Relaxed crystal structures

Pt3Bi4Te2 (P31m), relaxed in rev-vdW-DF2:
{"group": "P31m", "cell": {"a": 7.085, "c": 5.53}, "sites": [["Pt", "3c", 0.3402, 0, 0], ["Bi", "1a", 0, 0, 0.2553], ["Bi", "3c", 0.679, 0, 0.7293], ["Te", "2b", "1/3", "2/3", 0.2427]]}

Cs2PtTe2 (Immm), relaxed in rev-vdW-DF2:
{"group": "Immm", "cell": {"a": 11.184, "b": 8.276, "c": 4.065}, "sites": [["Pt", "2a", 0, 0, 0], ["Te", "4h", 0, 0.2101, 0.5], ["Cs", "4f", 0.2008, 0.5, 0]]}

Cs6PtTe (Amm2), relaxed in rev-vdW-DF2:
{"group": "Amm2", "cell": {"a": 6.05, "b": 6.084, "c": 26.386}, "sites": [["Cs", "2b", 0.5, 0, 0], ["Cs", "2a", 0, 0, 0.5013], ["Cs", "2b", 0.5, 0, 0.172], ["Cs", "2a", 0, 0, 0.6723], ["Cs", "2b", 0.5, 0, 0.8512], ["Cs", "2a", 0, 0, 0.3528], ["Te", "2a", 0, 0, 0.0886], ["Pt", "2b", 0.5, 0, 0.4237]]}

Cs5PtTe (R3m), relaxed in rev-vdW-DF2:
{"group": "R3m", "cell": {"a": 5.931, "c": 39.554}, "sites": [["Cs", "3a", 0, 0, 0], ["Cs", "3a", 0, 0, 0.2887], ["Cs", "3a", 0, 0, 0.8921], ["Cs", "3a", 0, 0, 0.707], ["Cs", "3a", 0, 0, 0.1148], ["Pt", "3a", 0, 0, 0.6211], ["Te", "3a", 0, 0, 0.395]]}

Cs6BiTe (Amm2), relaxed in rev-vdW-DF2:
{"group": "Amm2", "cell": {"a": 6.39, "b": 6.564, "c": 26.098}, "sites": [["Cs", "2b", 0.5, 0, 0], ["Cs", "2a", 0, 0, 0.4989], ["Cs", "2b", 0.5, 0, 0.1683], ["Cs", "2a", 0, 0, 0.6603], ["Cs", "2b", 0.5, 0, 0.8357], ["Cs", "2a", 0, 0, 0.3312], ["Te", "2a", 0, 0, 0.0912], ["Bi", "2b", 0.5, 0, 0.4115]]}

Rb6PtTe (Amm2), relaxed in rev-vdW-DF2:
{"group": "Amm2", "cell": {"a": 5.85, "b": 5.874, "c": 24.654}, "sites": [["Rb", "2b", 0.5, 0, 0], ["Rb", "2a", 0, 0, 0.5007], ["Rb", "2b", 0.5, 0, 0.1768], ["Rb", "2a", 0, 0, 0.6757], ["Rb", "2b", 0.5, 0, 0.8459], ["Rb", "2a", 0, 0, 0.3467], ["Te", "2a", 0, 0, 0.0899], ["Pt", "2b", 0.5, 0, 0.4209]]}

Rb2Pt (Fm-3m), relaxed in rev-vdW-DF2:
{"group": "Fm-3m", "cell": {"a": 7.826}, "sites": [["Pt", "4a", 0, 0, 0], ["Rb", "8c", 0.25, 0.25, 0.25]]}

Cs7BiTe (Amm2), relaxed in rev-vdW-DF2:
{"group": "Amm2", "cell": {"a": 6.344, "b": 6.368, "c": 28.192}, "sites": [["Cs", "2b", 0.5, 0, 0], ["Cs", "2a", 0, 0, 0.5006], ["Cs", "2b", 0.5, 0, 0.151], ["Cs", "2a", 0, 0, 0.6522], ["Cs", "2b", 0.5, 0, 0.8148], ["Cs", "2a", 0, 0, 0.3161], ["Cs", "2a", 0, 0, 0.9157], ["Te", "2a", 0, 0, 0.0736], ["Bi", "2b", 0.5, 0, 0.4067]]}

Cs7BiTe (Amm2), relaxed in r2SCAN+rVV10:
{"group": "Amm2", "cell": {"a": 6.347, "b": 6.37, "c": 28.527}, "sites": [["Cs", "2b", 0.5, 0, -0.0003], ["Cs", "2a", 0, 0, 0.5], ["Cs", "2b", 0.5, 0, 0.1491], ["Cs", "2a", 0, 0, 0.649], ["Cs", "2b", 0.5, 0, 0.8181], ["Cs", "2a", 0, 0, 0.3184], ["Cs", "2a", 0, 0, 0.917], ["Te", "2a", 0, 0, 0.0723], ["Bi", "2b", 0.5, 0, 0.408]]}

Cs8BiTe (P4mm), relaxed in rev-vdW-DF2:
{"group": "P4mm", "cell": {"a": 6.316, "c": 18.094}, "sites": [["Cs", "2c", 0.5, 0, 0], ["Cs", "2c", 0.5, 0, 0.2364], ["Cs", "2c", 0.5, 0, 0.71], ["Cs", "1a", 0, 0, 0.867], ["Cs", "1b", 0.5, 0.5, 0.4735], ["Te", "1a", 0, 0, 0.1156], ["Bi", "1b", 0.5, 0.5, 0.8525]]}

BiTeCl (P63mc), relaxed in rev-vdW-DF2:
{"group": "P6_3mc", "cell": {"a": 4.271, "c": 12.569}, "sites": [["Bi", "2b", "1/3", "2/3", 0], ["Te", "2b", "1/3", "2/3", 0.3597], ["Cl", "2a", 0, 0, 0.1349]]}

BiTeI6 (R3), relaxed in rev-vdW-DF2:
{"group": "R3", "cell": {"a": 7.495, "c": 20.511}, "sites": [["Bi", "3a", 0, 0, 0.1667], ["Te", "3a", 0, 0, 0.835], ["I", "9b", 0.3394, 0.3415, 0.0786], ["I", "9b", 0.664, 0.6668, 0.9244]]}
